Relaxed crystal structures

MoAs2O7 (P21/c), relaxed in r2SCAN+U+rVV10:
{"group": "P2_1/c", "cell": {"a": 7.682, "b": 4.54, "c": 16.697, "beta": 107.09}, "sites": [["Mo", "4e", 0.0652, -0.0001, 0.4007], ["As", "4e", 0.2347, 0.5397, 0.5582], ["As", "4e", 0.3974, 0.5544, 0.2864], ["O", "4e", 0.016, 0.2194, 0.6835], ["O", "4e", 0.0988, 0.2414, 0.525], ["O", "4e", 0.1585, 0.7469, 0.6254], ["O", "4e", 0.2164, 0.2263, 0.3763], ["O", "4e", 0.2516, 0.745, 0.4766], ["O", "4e", 0.4423, 0.1829, 0.2666], ["O", "4e", 0.4446, 0.0915, 0.106]]}

Ca2MoO4 (Pbca), relaxed in r2SCAN+U+rVV10:
{"group": "Pbca", "cell": {"a": 5.556, "b": 5.676, "c": 11.619}, "sites": [["Ca", "8c", 0.0082, 0.0553, 0.35], ["Mo", "4a", 0, 0, 0], ["O", "8c", 0.0878, 0.0356, 0.8332], ["O", "8c", 0.1973, 0.2103, 0.5334]]}

In2MoO6 (P42/mnm), relaxed in r2SCAN+U+rVV10:
{"group": "P4_2/mnm", "cell": {"a": 4.797, "c": 9.548}, "sites": [["In", "4e", 0, 0, 0.3352], ["Mo", "2a", 0, 0, 0], ["O", "4f", 0.2829, 0.2829, 0], ["O", "8j", 0.3116, 0.3116, 0.3501]]}

In2MoO6 (P321), relaxed in r2SCAN+U+rVV10:
{"group": "P321", "cell": {"a": 8.861, "c": 4.802}, "sites": [["In", "3e", 0.3743, 0, 0], ["In", "3f", 0.7108, 0, 0.5], ["Mo", "1a", 0, 0, 0], ["Mo", "2d", "1/3", "2/3", 0.5011], ["O", "6g", 0.1251, 0.9207, 0.7768], ["O", "6g", 0.4622, 0.8707, 0.7275], ["O", "6g", 0.5388, 0.7624, 0.2751]]}

Ga2MoO6 (P42/mnm), relaxed in r2SCAN+U+rVV10:
{"group": "P4_2/mnm", "cell": {"a": 4.562, "c": 8.857}, "sites": [["Ga", "4e", 0, 0, 0.336], ["Mo", "2a", 0, 0, 0], ["O", "4f", 0.2986, 0.2986, 0], ["O", "8j", 0.304, 0.304, 0.3388]]}

GaMoO4 (I41md), relaxed in r2SCAN+U+rVV10:
{"group": "I4_1md", "cell": {"a": 6.393, "c": 6.186}, "sites": [["Ga", "4a", 0, 0, 0], ["Mo", "4a", 0, 0, 0.4821], ["O", "8b", 0, 0.1942, 0.2476], ["O", "8b", 0, 0.2054, 0.7625]]}

GaMoO4 (C2/m), relaxed in r2SCAN+U+rVV10:
{"group": "C2/m", "cell": {"a": 9.22, "b": 5.823, "c": 4.618, "beta": 92.24}, "sites": [["Mo", "4g", 0, 0.2739, 0], ["Ga", "4i", 0.235, 0, 0.5127], ["O", "8j", 0.1474, 0.2563, 0.2972], ["O", "4i", 0.3873, 0, 0.2149], ["O", "4i", 0.0928, 0, 0.8082]]}

ZnMoO4 (P2/c), relaxed in r2SCAN+U+rVV10:
{"group": "P2/c", "cell": {"a": 4.662, "b": 5.703, "c": 4.865, "beta": 90.08}, "sites": [["Zn", "2f", 0.5, 0.6856, 0.25], ["Mo", "2e", 0, 0.1898, 0.25], ["O", "4g", 0.2182, 0.8949, 0.4393], ["O", "4g", 0.2561, 0.3785, 0.4055]]}
